Relaxed structures: Ir(111) on WO3(−101) (monoclinic tungsten trioxide structure)

The metal film is strained to fit the substrate, and the learned potential PET-MAD placed it. DFT then relaxed the substrate's upper half and the film's two nearest planes, with the rest of the film rigid.

The substrate's slab alone (96 O and 32 W atoms), relaxed in r2SCAN+rVV10:
128
Lattice="0 7.4324 0 -15.2388 0 0 0 0 35.9368" pbc="T T F"
O -11.168 0.102 5.5
O -3.549 0.102 5.5
O -10.736 3.643 5.501
O -3.116 3.643 5.501
W -11.04 0.087 7.182
W -3.421 0.087 7.182
W -10.818 3.783 7.18
W -3.199 3.783 7.18
O -10.7 5.615 7.352
O -3.081 5.615 7.352
O -11.15 1.896 7.521
O -3.531 1.896 7.521
O -9.256 0.184 7.977
O -1.636 0.184 7.977
O -9.154 3.516 8.002
O -1.534 3.516 8.002
O -12.568 3.947 8.006
O -4.948 3.947 8.006
O -12.684 7.19 8.013
O -5.064 7.19 8.013
O -13.097 1.789 9.605
O -5.478 1.789 9.605
O -14.658 3.962 9.605
O -7.039 3.962 9.605
O -14.818 7.053 9.626
O -7.199 7.053 9.626
O -9.336 5.498 9.701
O -1.716 5.498 9.701
W -12.655 3.512 9.832
W -5.035 3.512 9.832
W -9.236 7.284 9.821
W -1.616 7.284 9.821
W -8.735 3.585 9.886
W -1.115 3.585 9.886
W -13.09 7.227 9.907
W -5.47 7.227 9.907
O -10.971 0.192 10.033
O -3.351 0.192 10.033
O -8.686 1.796 10.076
O -1.067 1.796 10.076
O -10.899 3.38 10.058
O -3.28 3.38 10.058
O -12.616 5.517 10.191
O -4.997 5.517 10.191
O -13.131 0.277 11.705
O -5.512 0.277 11.705
O -13.153 3.433 11.713
O -5.533 3.433 11.713
O -8.776 3.978 11.703
O -1.157 3.978 11.703
O -8.792 7.16 11.707
O -1.172 7.16 11.707
O -10.873 0.377 13.228
O -3.254 0.377 13.228
O -10.969 3.509 13.229
O -3.35 3.509 13.229
O -12.62 5.64 13.18
O -5.001 5.64 13.18
O -8.666 1.931 13.272
O -1.046 1.931 13.272
W -8.751 0.159 13.502
W -1.131 0.159 13.502
W -13.065 3.93 13.497
W -5.446 3.93 13.497
W -12.588 0.213 13.574
W -4.968 0.213 13.574
W -9.283 3.876 13.569
W -1.663 3.876 13.569
O -14.786 4.099 13.807
O -7.166 4.099 13.807
O -9.372 5.649 13.765
O -1.753 5.649 13.765
O -14.676 7.221 13.807
O -7.056 7.221 13.807
O -13.043 1.924 13.858
O -5.424 1.924 13.858
O -9.24 0.246 15.372
O -1.62 0.246 15.372
O -9.231 3.458 15.368
O -1.612 3.458 15.368
O -12.537 3.981 15.368
O -4.917 3.981 15.368
O -12.506 7.159 15.361
O -4.887 7.159 15.361
O -13.049 1.796 16.89
O -5.43 1.796 16.89
O -9.356 5.507 17.011
O -1.736 5.507 17.011
O -14.75 7.08 17.025
O -7.13 7.08 17.025
O -14.683 3.912 17.051
O -7.063 3.912 17.051
W -12.565 3.501 17.169
W -4.946 3.501 17.169
W -12.994 7.218 17.242
W -5.374 7.218 17.242
W -9.295 7.295 17.193
W -1.676 7.295 17.193
W -8.798 3.563 17.253
W -1.179 3.563 17.253
O -8.69 1.778 17.365
O -1.07 1.778 17.365
O -10.835 3.321 17.441
O -3.216 3.321 17.441
O -10.99 0.252 17.462
O -3.371 0.252 17.462
O -12.542 5.501 17.462
O -4.923 5.501 17.462
O -13.075 0.223 19.069
O -5.455 0.223 19.069
O -12.967 3.477 19.061
O -5.348 3.477 19.061
O -8.783 3.893 19.1
O -1.164 3.893 19.1
O -8.876 7.236 19.074
O -1.257 7.236 19.074
O -14.505 5.61 19.554
O -6.886 5.61 19.554
O -14.943 1.896 19.709
O -7.324 1.896 19.709
W -14.825 0.066 19.891
W -7.206 0.066 19.891
W -14.617 3.8 19.889
W -6.997 3.8 19.889
O -14.496 3.81 21.57
O -6.876 3.81 21.57
O -14.902 7.369 21.571
O -7.283 7.369 21.571

The strained film alone (68 Ir atoms), relaxed in r2SCAN+rVV10:
68
Lattice="0 7.4324 0 -15.2388 0 0 0 0 35.9368" pbc="T T F"
Ir -12.779 0.14 23.961
Ir -0.23 0.577 23.961
Ir -2.919 1.014 23.961
Ir -5.608 1.451 23.961
Ir -8.297 1.889 23.961
Ir -10.986 2.326 23.961
Ir -13.675 2.763 23.961
Ir -1.126 3.2 23.961
Ir -3.815 3.637 23.961
Ir -6.504 4.075 23.961
Ir -9.194 4.512 23.961
Ir -11.883 4.949 23.961
Ir -14.572 5.386 23.961
Ir -2.022 5.823 23.961
Ir -4.712 6.261 23.961
Ir -7.401 6.698 23.961
Ir -10.09 7.135 23.961
Ir -4.402 0.416 26.105
Ir -7.092 0.853 26.105
Ir -9.781 1.29 26.105
Ir -12.47 1.727 26.105
Ir -15.159 2.165 26.105
Ir -2.61 2.602 26.105
Ir -5.299 3.039 26.105
Ir -7.988 3.476 26.105
Ir -10.677 3.913 26.105
Ir -13.367 4.351 26.105
Ir -0.817 4.788 26.105
Ir -3.506 5.225 26.105
Ir -6.195 5.662 26.105
Ir -8.884 6.099 26.105
Ir -11.574 6.537 26.105
Ir -14.263 6.974 26.105
Ir -1.713 7.411 26.105
Ir -8.579 0.252 28.261
Ir -11.269 0.689 28.261
Ir -13.958 1.126 28.261
Ir -1.408 1.563 28.261
Ir -4.097 2.001 28.261
Ir -6.787 2.438 28.261
Ir -9.476 2.875 28.261
Ir -12.165 3.312 28.261
Ir -14.854 3.749 28.261
Ir -2.305 4.187 28.261
Ir -4.994 4.624 28.261
Ir -7.683 5.061 28.261
Ir -10.372 5.498 28.261
Ir -13.061 5.935 28.261
Ir -0.512 6.372 28.261
Ir -3.201 6.81 28.261
Ir -5.89 7.247 28.261
Ir -12.763 0.106 30.475
Ir -0.213 0.543 30.475
Ir -2.902 0.98 30.475
Ir -5.591 1.418 30.475
Ir -8.281 1.855 30.475
Ir -10.97 2.292 30.475
Ir -13.659 2.729 30.475
Ir -1.109 3.166 30.475
Ir -3.799 3.604 30.475
Ir -6.488 4.041 30.475
Ir -9.177 4.478 30.475
Ir -11.866 4.915 30.475
Ir -14.555 5.352 30.475
Ir -2.006 5.79 30.475
Ir -4.695 6.227 30.475
Ir -7.384 6.664 30.475
Ir -10.073 7.101 30.475
